Relaxed crystal structures

Li5Au6Al (P2/m), relaxed in r2SCAN:
{"group": "P2/m", "cell": {"a": 4.474, "b": 6.006, "c": 6.891, "beta": 104.2}, "sites": [["Li", "1a", 0, 0, 0], ["Li", "2m", 0.3626, 0, 0.6636], ["Li", "2n", 0.361, 0.5, 0.6624], ["Au", "2j", 0.5, 0.2481, 0], ["Au", "4o", 0.1318, 0.2489, 0.3274], ["Al", "1b", 0, 0.5, 0]]}

Li3AlAs2 (Cmce), relaxed in r2SCAN:
{"group": "Cmce", "cell": {"a": 11.867, "b": 12.106, "c": 5.991}, "sites": [["Al", "8d", 0.1314, 0, 0], ["Li", "8d", 0.3834, 0, 0], ["Li", "16g", 0.1235, 0.2571, -0.0183], ["As", "8f", 0, 0.1189, 0.2145], ["As", "8e", 0.25, 0.8825, 0.25]]}

Li6MgTe4 (P-4m2), relaxed in r2SCAN:
{"group": "P-4m2", "cell": {"a": 4.566, "c": 13.144}, "sites": [["Mg", "1a", 0, 0, 0], ["Te", "2g", 0, 0.5, 0.1269], ["Te", "2g", 0, 0.5, 0.6246], ["Li", "2e", 0, 0, 0.2563], ["Li", "2f", 0.5, 0.5, 0.2451], ["Li", "1c", 0.5, 0.5, 0.5], ["Li", "1d", 0, 0, 0.5]]}

LiYTe2 (R-3m), relaxed in r2SCAN:
{"group": "R-3m", "cell": {"a": 4.35, "c": 21.24}, "sites": [["Y", "3a", 0, 0, 0], ["Li", "3b", 0, 0, 0.5], ["Te", "6c", 0, 0, 0.2491]]}

Li5AlTe4 (P21/m), relaxed in r2SCAN:
{"group": "P2_1/m", "cell": {"a": 7.824, "b": 8.937, "c": 7.149, "beta": 89.54}, "sites": [["Li", "2a", 0, 0, 0], ["Li", "2e", 0.5439, 0.25, 0.0004], ["Li", "4f", 0.3331, 0.0111, 0.6354], ["Li", "2e", 0.8346, 0.75, 0.6416], ["Al", "2e", 0.8281, 0.25, 0.6253], ["Te", "2e", 0.8276, 0.25, 0.2568], ["Te", "2e", 0.1388, 0.25, 0.7575], ["Te", "4f", 0.6696, 0.0128, 0.7602]]}

Li6MgTe4 (P-4m2), relaxed in r2SCAN:
{"group": "P-4m2", "cell": {"a": 4.585, "c": 26.107}, "sites": [["Te", "1a", 0, 0, 0], ["Mg", "2g", 0, 0.5, 0.0614], ["Te", "2f", 0.5, 0.5, 0.1252], ["Li", "2g", 0, 0.5, 0.1901], ["Li", "2g", 0, 0.5, 0.8156], ["Te", "2e", 0, 0, 0.2499], ["Li", "2g", 0, 0.5, 0.3129], ["Li", "2g", 0, 0.5, 0.6879], ["Te", "2f", 0.5, 0.5, 0.375], ["Li", "2g", 0, 0.5, 0.4375], ["Li", "2g", 0, 0.5, 0.5626], ["Te", "1d", 0, 0, 0.5]]}

Li6MgTe4 (P42/nmc), relaxed in r2SCAN:
{"group": "P4_2/nmc", "origin": 1, "cell": {"a": 9.211, "c": 6.602}, "sites": [["Mg", "2a", 0, 0, 0], ["Li", "4d", 0, 0.5, -0.0232], ["Li", "8f", 0.2672, 0.2672, 0], ["Te", "8g", 0, 0.2558, 0.2257]]}

Li6MgTe4 (P63mc), relaxed in r2SCAN:
{"group": "P6_3mc", "cell": {"a": 9.304, "c": 7.283}, "sites": [["Mg", "2b", "1/3", "2/3", 0.25], ["Te", "2b", "1/3", "2/3", 0.6274], ["Te", "6c", 0.1726, 0.8274, 0.131], ["Li", "6c", 0.1558, 0.8442, 0.5215], ["Li", "6c", 0.5414, 0.4586, 0.3944]]}
